Relaxed structures from a DFT study of Cl at the coincidence interface of Cu(001) with TiN(001)

They can include metastable forms and reference structures, such as a clean host or a free molecule. Learned potentials proposed many of the starting structures, and made any amorphous part.

A periodic cell (ClCu104N36Ti36), relaxed in r2SCAN with the first 31 atoms held:
177
Lattice="-7.5849 5.0566 0 -5.0566 -7.5849 0 3.7924 -2.5283 23.6599" pbc="T T T"
Ti -2.956 -7.203 19.231
Ti -5.434 -5.484 19.231
N -3.381 -5.057 19.236
Ti -1.305 -4.626 19.229
Ti -8.009 -3.838 19.235
Ti -3.754 -2.96 19.229
N -1.678 -2.529 19.236
Ti 0.374 -2.102 19.231
N 2.525 -1.682 19.234
Ti -2.104 -0.383 19.231
N -0.001 -0.001 19.191
Ti -4.635 1.309 19.235
N -2.529 1.681 19.234
N -0.866 -6.723 19.313
N 0.861 -4.191 19.315
N -5.921 -3.395 19.315
Ti -6.322 -1.265 19.269
N -4.193 -0.863 19.313
Cu -1.182 -6.408 21.412
Cu 1.172 -3.877 21.412
Cu -6.232 -3.709 21.412
Cu -3.877 -1.178 21.412
Cu -6.346 -6.317 21.674
Cu -3.788 -6.297 21.678
Cu -1.272 -1.289 21.678
Cu 1.286 -1.269 21.674
Cu -1.25 -8.886 21.751
Cu -3.756 -3.778 21.751
Cu -1.303 -3.808 21.751
Cu -3.809 1.3 21.751
Cu -6.322 -1.265 21.855
Cu -5.079 -6.317 1.534
Cu -10.129 -3.788 1.528
Cu -7.602 -3.777 1.528
Cu -5.06 -3.791 1.548
Cu -2.542 -3.783 1.544
Cu -7.595 -1.266 1.543
Cu -2.554 -1.262 1.548
Cu -5.073 -1.242 1.541
Cu -5.065 1.27 1.529
Cu -2.539 1.279 1.524
Cu -7.59 3.807 1.536
Cu -10.114 -1.247 1.552
Cu -7.606 1.283 1.551
Cu -8.865 -5.043 3.307
Cu -6.342 -5.042 3.305
Cu -3.811 -5.048 3.329
Cu -11.393 -2.51 3.319
Cu -8.872 -2.525 3.326
Cu -6.334 -2.516 3.323
Cu -3.814 -2.51 3.33
Cu -1.289 -2.506 3.329
Cu -8.865 0.013 3.333
Cu -6.339 0.017 3.327
Cu -3.805 0.023 3.323
Cu -1.291 0.014 3.316
Cu -6.335 2.542 3.311
Cu -5.1 -6.299 5.091
Cu -10.135 -3.799 5.097
Cu -7.6 -3.8 5.094
Cu -5.087 -3.783 5.099
Cu -2.558 -3.767 5.103
Cu -10.147 -1.255 5.113
Cu -7.604 -1.255 5.091
Cu -5.069 -1.237 5.104
Cu -2.55 -1.225 5.123
Cu -0.025 -1.244 5.085
Cu -7.604 1.301 5.096
Cu -5.071 1.3 5.099
Cu -2.552 1.304 5.106
Cu -8.856 -2.565 6.826
Cu -8.884 0.038 6.846
Cu -6.36 0.047 6.848
Cu -3.849 -7.626 6.851
Cu -3.876 -5.06 6.883
Cu -6.336 -2.534 6.867
Cu -3.825 -2.516 6.881
Cu -1.257 -2.474 6.888
Cu -3.822 0.086 6.885
Cu -1.279 0.093 6.896
Cu -6.328 2.568 6.917
Cu -8.87 -5.026 6.975
Cu -6.37 -5.025 6.95
Cu -2.553 -6.465 8.444
Cu -2.53 -1.11 8.515
Cu -2.576 -3.783 8.572
Cu -5.137 -1.282 8.57
Cu -7.617 -1.163 8.573
Cu -5.145 1.257 8.626
Cu -5.1 -6.329 8.724
Cu -7.616 -3.643 8.679
Cu 0.049 -1.24 8.728
Cu -7.665 1.337 8.721
Cu -5.068 -3.821 8.803
Cu -2.573 1.546 9.033
Cu -10.012 -3.992 9.155
Cu -3.403 -5.267 10.226
Cu -1.605 -2.431 10.24
Cu -6.4 -2.481 10.413
Cu -8.913 -1.987 10.378
Cu -6.488 0.062 10.358
Cu -1.184 -0.035 10.487
Cu -3.763 -7.569 10.556
Cl -3.921 -0.711 10.628
Cu -5.738 -5.198 10.925
Cu 0.655 -2.367 10.944
Cu -1.201 -4.638 11.02
Cu -8.044 -4.157 11.034
Cu -3.946 -3.148 11.003
Cu -4.675 1.697 10.992
N -2.959 -7.179 12.977
N -5.485 -5.478 12.976
Ti -3.366 -5.13 12.969
N -1.245 -4.652 12.998
Ti -10.125 -4.137 12.999
N -8.01 -3.803 13.005
Ti -5.908 -3.354 13.033
N -3.787 -2.942 12.993
Ti -1.67 -2.516 12.997
N 0.437 -2.132 12.982
Ti -8.364 -1.689 12.973
N -6.292 -1.276 12.999
N -2.097 -0.434 12.995
Ti -0.019 -0.011 12.977
Ti -6.709 0.803 13.025
N -4.609 1.231 12.989
Ti -2.511 1.623 13.026
Ti -4.212 -0.862 13.094
N -3.364 -5.07 15.02
N -1.677 -2.542 15.032
N -8.42 -1.692 15.049
N 0.004 -0.009 15.022
N -2.521 1.679 15.041
N -5.054 3.369 15.03
Ti -2.94 -7.164 15.084
Ti -5.472 -5.48 15.07
Ti -1.26 -4.65 15.07
Ti -8.007 -3.797 15.072
N -5.895 -3.38 15.067
Ti -3.78 -2.977 15.085
Ti 0.428 -2.12 15.07
Ti -6.319 -1.274 15.117
N -4.209 -0.849 15.093
Ti -2.096 -0.437 15.1
N -6.734 0.833 15.063
Ti -4.633 1.277 15.084
Ti -2.532 -9.265 17.156
N -2.946 -7.167 17.193
Ti -0.837 -6.747 17.191
N -5.473 -5.48 17.188
Ti -3.366 -5.071 17.156
N -1.26 -4.64 17.192
Ti 0.847 -4.222 17.185
N -8.002 -3.794 17.199
Ti -5.898 -3.369 17.181
N -3.791 -2.958 17.2
Ti -1.686 -2.526 17.157
N 0.42 -2.113 17.187
N -6.321 -1.267 17.24
Ti -4.214 -0.849 17.172
N -2.105 -0.423 17.202
Ti 0.004 -0.006 17.16
N -4.636 1.264 17.204
Ti -2.523 1.679 17.158
Cu -2.519 -7.556 23.388
Cu -0.004 -7.605 23.427
Cu -2.513 -5.082 23.431
Cu -0.032 -5.055 23.424
Cu -7.558 -5.03 23.428
Cu -5.088 -5.036 23.39
Cu -5.037 -2.521 23.426
Cu -2.559 -2.493 23.429
Cu 0.015 -2.539 23.39
Cu 2.486 -2.548 23.424
Cu -5.068 0.029 23.426
Cu -2.553 -0.022 23.39
Cu -0.008 0.006 23.414

A periodic cell (ClCu104N36Ti36), relaxed in r2SCAN with the first 31 atoms held:
177
Lattice="-7.5849 5.0566 0 -5.0566 -7.5849 0 3.7924 -2.5283 23.6599" pbc="T T T"
Ti -2.956 -7.203 19.231
Ti -5.434 -5.484 19.231
N -3.381 -5.057 19.236
Ti -1.305 -4.626 19.229
Ti -8.009 -3.838 19.235
Ti -3.754 -2.96 19.229
N -1.678 -2.529 19.236
Ti 0.374 -2.102 19.231
N 2.525 -1.682 19.234
Ti -2.104 -0.383 19.231
N -0.001 -0.001 19.191
Ti -4.635 1.309 19.235
N -2.529 1.681 19.234
N -0.866 -6.723 19.313
N 0.861 -4.191 19.315
N -5.921 -3.395 19.315
Ti -6.322 -1.265 19.269
N -4.193 -0.863 19.313
Cu -1.182 -6.408 21.412
Cu 1.172 -3.877 21.412
Cu -6.232 -3.709 21.412
Cu -3.877 -1.178 21.412
Cu -6.346 -6.317 21.674
Cu -3.788 -6.297 21.678
Cu -1.272 -1.289 21.678
Cu 1.286 -1.269 21.674
Cu -1.25 -8.886 21.751
Cu -3.756 -3.778 21.751
Cu -1.303 -3.808 21.751
Cu -3.809 1.3 21.751
Cu -6.322 -1.265 21.855
Cu -5.043 -6.326 1.525
Cu -10.094 -3.794 1.517
Cu -7.565 -3.784 1.52
Cu -5.026 -3.801 1.545
Cu -2.504 -3.791 1.539
Cu -10.074 -1.257 1.541
Cu -7.557 -1.276 1.536
Cu -5.035 -1.251 1.538
Cu -2.518 -1.269 1.547
Cu -7.567 1.276 1.547
Cu -5.028 1.261 1.522
Cu -2.502 1.269 1.519
Cu -7.552 3.8 1.526
Cu -6.291 -5.059 3.295
Cu -3.754 -5.068 3.312
Cu -8.811 -5.049 3.288
Cu -11.338 -2.522 3.307
Cu -8.817 -2.535 3.317
Cu -6.285 -2.528 3.321
Cu -3.762 -2.525 3.324
Cu -1.23 -2.513 3.318
Cu -8.805 -0.002 3.318
Cu -6.285 0.002 3.319
Cu -3.749 0.011 3.317
Cu -1.23 0 3.313
Cu -6.282 2.536 3.3
Cu -5.018 -6.318 5.09
Cu -10.064 -3.803 5.09
Cu -7.545 -3.82 5.082
Cu -5.02 -3.83 5.072
Cu -2.479 -3.797 5.071
Cu -10.069 -1.274 5.102
Cu -7.547 -1.268 5.1
Cu -5 -1.252 5.089
Cu 0.063 -1.256 5.088
Cu -2.473 -1.245 5.113
Cu -7.533 1.288 5.076
Cu -4.995 1.309 5.067
Cu -2.478 1.292 5.09
Cu -6.247 -2.587 6.809
Cu -3.743 -2.588 6.807
Cu -6.254 0.076 6.791
Cu -3.752 0.101 6.842
Cu -3.731 -7.619 6.864
Cu -6.306 -5.064 6.95
Cu -3.747 -5.077 6.888
Cu -8.781 -2.594 6.857
Cu -1.155 -2.519 6.858
Cu -8.821 0.032 6.856
Cu -1.19 0.059 6.876
Cu -6.212 2.537 6.933
Cu -8.797 -5.031 6.979
Cu -7.434 -1.186 8.402
Cu -2.528 -1.204 8.38
Cu -5.01 -1.319 8.49
Cu -2.437 -6.491 8.55
Cu -4.987 -6.284 8.646
Cu 0.169 -1.276 8.638
Cu -4.923 -3.811 8.729
Cu -7.461 -3.71 8.728
Cu -2.449 -3.745 8.651
Cu -5.064 1.183 8.715
Cu -7.587 1.313 8.763
Cu -2.641 1.425 9.006
Cu -9.941 -3.963 9.1
Cu -3.385 -5.24 10.261
Cu -1.576 -2.175 10.273
Cu -8.469 -1.695 10.349
Cu -3.775 -0.601 10.335
Cu -6.145 -2.454 10.379
Cu -6.365 -0.056 10.395
Cl -0.64 0.046 10.608
Cu -5.764 -4.874 10.815
Cu -6.744 2.493 10.817
Cu -2.972 -7.583 10.982
Cu -1.155 -4.428 11.001
Cu -3.796 -2.983 10.995
Cu -4.491 1.557 11.042
Cu -8.132 -3.995 11.056
N -5.516 -5.487 12.938
N 0.406 -2.103 12.945
N -3.002 -7.182 12.956
Ti -3.406 -5.078 12.97
N -1.277 -4.637 12.991
N -8.031 -3.79 13.029
Ti -5.926 -3.331 13.014
N -3.813 -2.95 12.999
Ti -1.702 -2.499 13.012
Ti -8.384 -1.67 12.982
N -6.33 -1.262 13.024
Ti -4.251 -0.84 12.981
Ti -0.055 -0.018 13.048
Ti -6.743 0.814 13.022
N -4.639 1.265 13.015
Ti -2.517 1.644 13.038
Ti -5.096 3.359 13.041
N -2.134 -0.421 13.062
N -3.387 -5.062 15.021
N -1.701 -2.536 15.038
N -8.441 -1.684 15.048
N -0.019 -0.003 15.049
N -2.54 1.687 15.044
Ti -2.954 -7.161 15.067
Ti -5.482 -5.467 15.079
Ti -1.29 -4.645 15.073
Ti -8.026 -3.783 15.08
N -5.912 -3.371 15.06
Ti -3.804 -2.95 15.076
Ti 0.404 -2.119 15.081
Ti -6.334 -1.265 15.121
N -4.232 -0.847 15.059
Ti -2.144 -0.439 15.113
N -6.757 0.839 15.065
Ti -4.644 1.259 15.089
N -5.075 3.368 15.053
Ti -0.007 0.001 17.147
N -2.953 -7.166 17.186
Ti -0.844 -6.741 17.191
N -5.482 -5.475 17.192
Ti -3.381 -5.066 17.155
N -1.272 -4.638 17.193
Ti 0.837 -4.222 17.184
N -8.011 -3.79 17.201
Ti -5.906 -3.366 17.187
N -3.802 -2.952 17.195
Ti -1.695 -2.527 17.16
N 0.411 -2.113 17.195
Ti 2.514 -1.684 17.158
N -6.329 -1.265 17.238
Ti -4.234 -0.847 17.199
N -2.12 -0.422 17.208
N -4.645 1.262 17.205
Ti -2.528 1.684 17.161
Cu -5.046 -7.585 23.41
Cu -2.501 -7.558 23.383
Cu 0.016 -7.611 23.423
Cu -2.493 -5.088 23.426
Cu -0.015 -5.057 23.424
Cu -7.539 -5.032 23.418
Cu -5.068 -5.041 23.386
Cu 2.503 -2.552 23.424
Cu -5.016 -2.522 23.423
Cu -2.539 -2.499 23.431
Cu 0.033 -2.544 23.384
Cu -5.05 0.024 23.423
Cu -2.535 -0.025 23.385

A periodic cell (ClCu104N36Ti36), relaxed in r2SCAN with the first 31 atoms held:
177
Lattice="-7.5849 5.0566 0 -5.0566 -7.5849 0 3.7924 -2.5283 23.6599" pbc="T T T"
Ti -2.956 -7.203 19.231
Ti -5.434 -5.484 19.231
N -3.381 -5.057 19.236
Ti -1.305 -4.626 19.229
Ti -8.009 -3.838 19.235
Ti -3.754 -2.96 19.229
N -1.678 -2.529 19.236
Ti 0.374 -2.102 19.231
N 2.525 -1.682 19.234
Ti -2.104 -0.383 19.231
N -0.001 -0.001 19.191
Ti -4.635 1.309 19.235
N -2.529 1.681 19.234
N -0.866 -6.723 19.313
N 0.861 -4.191 19.315
N -5.921 -3.395 19.315
Ti -6.322 -1.265 19.269
N -4.193 -0.863 19.313
Cu -1.182 -6.408 21.412
Cu 1.172 -3.877 21.412
Cu -6.232 -3.709 21.412
Cu -3.877 -1.178 21.412
Cu -6.346 -6.317 21.674
Cu -3.788 -6.297 21.678
Cu -1.272 -1.289 21.678
Cu 1.286 -1.269 21.674
Cu -1.25 -8.886 21.751
Cu -3.756 -3.778 21.751
Cu -1.303 -3.808 21.751
Cu -3.809 1.3 21.751
Cu -6.322 -1.265 21.855
Cu -5.056 -6.321 1.538
Cu -10.105 -3.793 1.528
Cu -7.578 -3.784 1.527
Cu -5.039 -3.798 1.55
Cu -2.517 -3.788 1.546
Cu -7.57 -1.274 1.542
Cu -5.046 -1.25 1.541
Cu -5.04 1.262 1.53
Cu -2.515 1.272 1.528
Cu -7.563 3.801 1.539
Cu -10.089 -1.252 1.553
Cu -2.529 -1.268 1.553
Cu -7.579 1.277 1.553
Cu -8.828 -5.053 3.309
Cu -3.778 -5.052 3.332
Cu -6.312 -5.049 3.311
Cu -11.356 -2.516 3.32
Cu -8.836 -2.534 3.325
Cu -6.302 -2.526 3.323
Cu -3.78 -2.521 3.333
Cu -1.247 -2.515 3.332
Cu -8.825 0.003 3.332
Cu -6.299 0.003 3.326
Cu -3.768 0.013 3.329
Cu -1.254 0.005 3.323
Cu -6.291 2.531 3.314
Cu -5.057 -6.3 5.091
Cu -10.081 -3.808 5.1
Cu -7.564 -3.807 5.107
Cu -5.056 -3.79 5.108
Cu -2.507 -3.779 5.1
Cu -10.097 -1.26 5.11
Cu -7.56 -1.273 5.096
Cu -5.024 -1.257 5.108
Cu 0.037 -1.255 5.085
Cu -2.5 -1.246 5.125
Cu -7.539 1.283 5.091
Cu -5.016 1.281 5.108
Cu -2.509 1.293 5.119
Cu -3.774 -7.608 6.836
Cu -8.808 0.024 6.83
Cu -3.838 -5.058 6.878
Cu -8.822 -2.569 6.864
Cu -6.306 -2.537 6.886
Cu -3.766 -2.547 6.883
Cu -1.168 -2.496 6.875
Cu -6.286 0.01 6.858
Cu -3.762 0.049 6.893
Cu -1.211 0.07 6.877
Cu -6.233 2.539 6.926
Cu -8.813 -5.045 6.989
Cu -6.34 -5.038 6.975
Cu -2.529 -6.4 8.466
Cu -2.457 -3.827 8.542
Cu -2.447 -1.156 8.491
Cu -5.053 -1.353 8.605
Cu -7.595 -1.135 8.627
Cu -5.089 -6.319 8.721
Cu -7.574 -3.669 8.702
Cu 0.16 -1.21 8.657
Cu -5.017 1.18 8.684
Cu -7.509 1.321 8.69
Cu -5.019 -3.832 8.807
Cu -10.004 -4.011 9.124
Cu -2.606 1.508 9.144
Cu -3.413 -5.202 10.258
Cu -6.399 -2.41 10.416
Cu -8.939 -2.094 10.354
Cu -3.787 -0.452 10.355
Cu -6.268 0.023 10.396
Cu -3.791 -7.549 10.53
Cu -1.222 0.008 10.461
Cl -1.807 -2.365 10.618
Cu 0.827 -2.41 10.829
Cu -5.711 -5.206 10.941
Cu -1.049 -4.82 10.896
Cu -4.162 -2.98 11.004
Cu -7.987 -4.154 11.058
Cu -4.547 1.645 11.059
N -1.269 -4.625 12.938
N 0.405 -2.123 12.942
N -2.972 -7.169 12.975
N -5.5 -5.482 12.977
Ti -3.376 -5.105 12.972
Ti -10.135 -4.132 13
N -8.025 -3.794 13.016
Ti -5.942 -3.35 13.03
N -3.8 -2.945 12.992
Ti -8.389 -1.683 12.989
N -6.332 -1.268 13.019
Ti -4.287 -0.854 13.016
N -2.11 -0.438 12.995
Ti -0.007 -0.005 13.001
Ti -6.744 0.82 13.018
N -4.635 1.253 13.012
Ti -2.514 1.592 12.999
Ti -1.689 -2.499 13.082
N -3.378 -5.06 15.023
N -8.434 -1.687 15.048
N -0.007 -0.005 15.029
N -2.535 1.679 15.035
N -5.066 3.373 15.031
Ti -2.949 -7.153 15.084
Ti -5.481 -5.48 15.068
Ti -1.278 -4.645 15.073
Ti -8.023 -3.806 15.075
N -5.912 -3.377 15.062
Ti -3.809 -2.963 15.082
N -1.693 -2.532 15.069
Ti 0.428 -2.112 15.074
Ti -6.331 -1.261 15.118
N -4.228 -0.848 15.063
Ti -2.129 -0.425 15.094
N -6.753 0.843 15.061
Ti -4.643 1.268 15.072
Ti -1.693 -2.524 17.142
N -2.951 -7.166 17.193
Ti -0.841 -6.742 17.185
N -5.479 -5.478 17.188
Ti -3.371 -5.068 17.154
N -1.266 -4.639 17.195
Ti 0.839 -4.221 17.181
N -8.008 -3.793 17.199
Ti -5.909 -3.369 17.184
N -3.802 -2.953 17.2
N 0.416 -2.111 17.191
Ti 2.52 -1.682 17.156
N -6.327 -1.266 17.238
Ti -4.227 -0.844 17.186
N -2.114 -0.42 17.201
Ti -0.003 -0.001 17.155
N -4.643 1.264 17.199
Ti -2.529 1.678 17.162
Cu -5.053 -7.584 23.415
Cu -2.509 -7.559 23.389
Cu 0.008 -7.61 23.428
Cu -2.5 -5.086 23.429
Cu -0.019 -5.057 23.426
Cu -7.546 -5.032 23.426
Cu -5.076 -5.04 23.392
Cu -5.024 -2.522 23.426
Cu -2.545 -2.498 23.433
Cu 0.029 -2.543 23.388
Cu 2.5 -2.55 23.429
Cu -5.054 0.026 23.427
Cu -2.54 -0.024 23.391

A periodic cell (ClCu104N36Ti36), relaxed in r2SCAN with the first 31 atoms held:
177
Lattice="-7.5849 5.0566 0 -5.0566 -7.5849 0 3.7924 -2.5283 23.6599" pbc="T T T"
Ti -2.956 -7.203 19.231
Ti -5.434 -5.484 19.231
N -3.381 -5.057 19.236
Ti -1.305 -4.626 19.229
Ti -8.009 -3.838 19.235
Ti -3.754 -2.96 19.229
N -1.678 -2.529 19.236
Ti 0.374 -2.102 19.231
N 2.525 -1.682 19.234
Ti -2.104 -0.383 19.231
N -0.001 -0.001 19.191
Ti -4.635 1.309 19.235
N -2.529 1.681 19.234
N -0.866 -6.723 19.313
N 0.861 -4.191 19.315
N -5.921 -3.395 19.315
Ti -6.322 -1.265 19.269
N -4.193 -0.863 19.313
Cu -1.182 -6.408 21.412
Cu 1.172 -3.877 21.412
Cu -6.232 -3.709 21.412
Cu -3.877 -1.178 21.412
Cu -6.346 -6.317 21.674
Cu -3.788 -6.297 21.678
Cu -1.272 -1.289 21.678
Cu 1.286 -1.269 21.674
Cu -1.25 -8.886 21.751
Cu -3.756 -3.778 21.751
Cu -1.303 -3.808 21.751
Cu -3.809 1.3 21.751
Cu -6.322 -1.265 21.855
Cu -5.07 -6.37 1.521
Cu -10.114 -3.844 1.514
Cu -7.591 -3.835 1.515
Cu -5.047 -3.85 1.539
Cu -2.529 -3.837 1.533
Cu -10.101 -1.3 1.539
Cu -7.583 -1.324 1.525
Cu -5.056 -1.298 1.529
Cu -2.54 -1.316 1.54
Cu -7.592 1.231 1.538
Cu -5.048 1.214 1.515
Cu -2.527 1.223 1.518
Cu -7.576 3.754 1.523
Cu -6.329 -5.124 3.295
Cu -3.79 -5.129 3.312
Cu -11.37 -2.589 3.294
Cu -8.854 -2.606 3.305
Cu -6.321 -2.6 3.299
Cu -3.793 -2.591 3.317
Cu -1.264 -2.588 3.313
Cu -8.84 -0.069 3.311
Cu -6.318 -0.068 3.295
Cu -3.785 -0.056 3.315
Cu -1.27 -0.067 3.304
Cu -6.311 2.463 3.287
Cu -3.79 2.46 3.298
Cu -5.067 -6.406 5.062
Cu -10.118 -3.902 5.079
Cu -7.59 -3.898 5.082
Cu -5.076 -3.89 5.069
Cu -2.519 -3.883 5.076
Cu -10.113 -1.365 5.086
Cu -7.577 -1.365 5.068
Cu -5.065 -1.343 5.072
Cu -2.52 -1.338 5.095
Cu 0.024 -1.346 5.059
Cu -7.551 1.185 5.063
Cu -5.058 1.192 5.077
Cu -2.527 1.198 5.101
Cu -3.825 -5.194 6.836
Cu -8.857 -2.67 6.824
Cu -3.821 -2.657 6.802
Cu -1.176 -2.618 6.813
Cu -8.795 -0.099 6.812
Cu -3.827 -0.083 6.833
Cu -1.217 -0.067 6.848
Cu -3.803 -7.739 6.857
Cu -6.319 -5.144 6.917
Cu -6.323 -2.644 6.857
Cu -6.324 -0.087 6.865
Cu -6.301 2.41 6.94
Cu -3.831 2.416 6.932
Cu -2.473 -3.896 8.412
Cu -2.526 -1.371 8.433
Cu -2.495 -6.507 8.477
Cu -7.652 -3.817 8.581
Cu -5.065 -1.494 8.606
Cu -7.572 -1.302 8.61
Cu -2.514 1.062 8.623
Cu -5.019 -6.433 8.719
Cu -0.004 -1.373 8.695
Cu -5.086 1.041 8.702
Cu -4.985 -3.961 8.765
Cu -10.185 -3.97 8.89
Cu -7.565 1.198 8.862
Cu -3.218 -5.139 10.23
Cu -1.756 -2.603 10.259
Cu -3.721 -0.598 10.332
Cu -6.407 -2.751 10.364
Cu -8.855 -2.198 10.387
Cu -3.736 -7.51 10.546
Cu -6.276 -0.36 10.488
Cu -1.182 -0.261 10.482
Cl -7.783 -5.269 10.614
Cu -5.394 -5.365 11.018
Cu -0.983 -4.761 11.005
Cu -4.063 -2.981 10.994
Cu 0.561 -2.267 10.973
Cu -4.912 1.487 11.079
Ti -1.71 -2.451 12.936
Ti -5.078 -7.562 12.996
N -2.965 -7.141 12.99
N -5.507 -5.439 13.01
Ti -3.337 -5.076 12.977
N -1.258 -4.625 12.985
Ti -10.108 -4.104 13.04
N -3.807 -2.908 12.982
N 0.417 -2.084 12.988
Ti -8.374 -1.686 13.003
N -6.314 -1.229 13.039
Ti -4.247 -0.808 12.996
N -2.107 -0.365 12.961
Ti -6.751 0.84 13.034
N -4.621 1.325 13.029
Ti -7.596 -5.849 13.08
N -8.015 -3.748 13.057
Ti -5.926 -3.299 13.057
N -5.065 -7.562 15.03
N -3.369 -5.032 15.023
N -10.124 -4.184 15.046
N -1.694 -2.505 15.013
Ti -2.953 -7.129 15.091
N -7.589 -5.87 15.07
Ti -5.464 -5.454 15.088
Ti -1.273 -4.611 15.075
Ti -8.007 -3.753 15.122
N -5.896 -3.345 15.076
Ti -3.782 -2.925 15.07
Ti 0.397 -2.087 15.064
N -8.428 -1.658 15.066
Ti -6.315 -1.232 15.128
N -4.216 -0.817 15.055
Ti -2.119 -0.404 15.079
N -6.75 0.868 15.066
Ti -4.651 1.289 15.096
Ti -2.537 -9.252 17.159
Ti -5.062 -7.576 17.157
N -2.951 -7.154 17.199
Ti -0.839 -6.728 17.195
Ti -7.584 -5.893 17.152
N -5.473 -5.465 17.195
Ti -3.366 -5.054 17.156
N -1.265 -4.622 17.194
Ti 0.837 -4.21 17.184
N -8.007 -3.777 17.224
Ti -5.901 -3.354 17.188
N -3.794 -2.938 17.194
Ti -1.693 -2.509 17.162
N 0.412 -2.098 17.187
N -6.321 -1.252 17.243
Ti -4.217 -0.833 17.188
N -2.112 -0.41 17.197
N -4.644 1.274 17.208
Cu -2.514 -7.583 23.384
Cu 0.006 -7.634 23.418
Cu -7.553 -5.057 23.423
Cu -5.081 -5.064 23.383
Cu -2.503 -5.113 23.42
Cu -0.029 -5.083 23.42
Cu 0.024 -2.566 23.381
Cu 2.489 -2.576 23.416
Cu -5.035 -2.548 23.42
Cu -2.551 -2.52 23.428
Cu -5.058 0.002 23.422
Cu -2.546 -0.047 23.381
Cu 0 -0.024 23.406
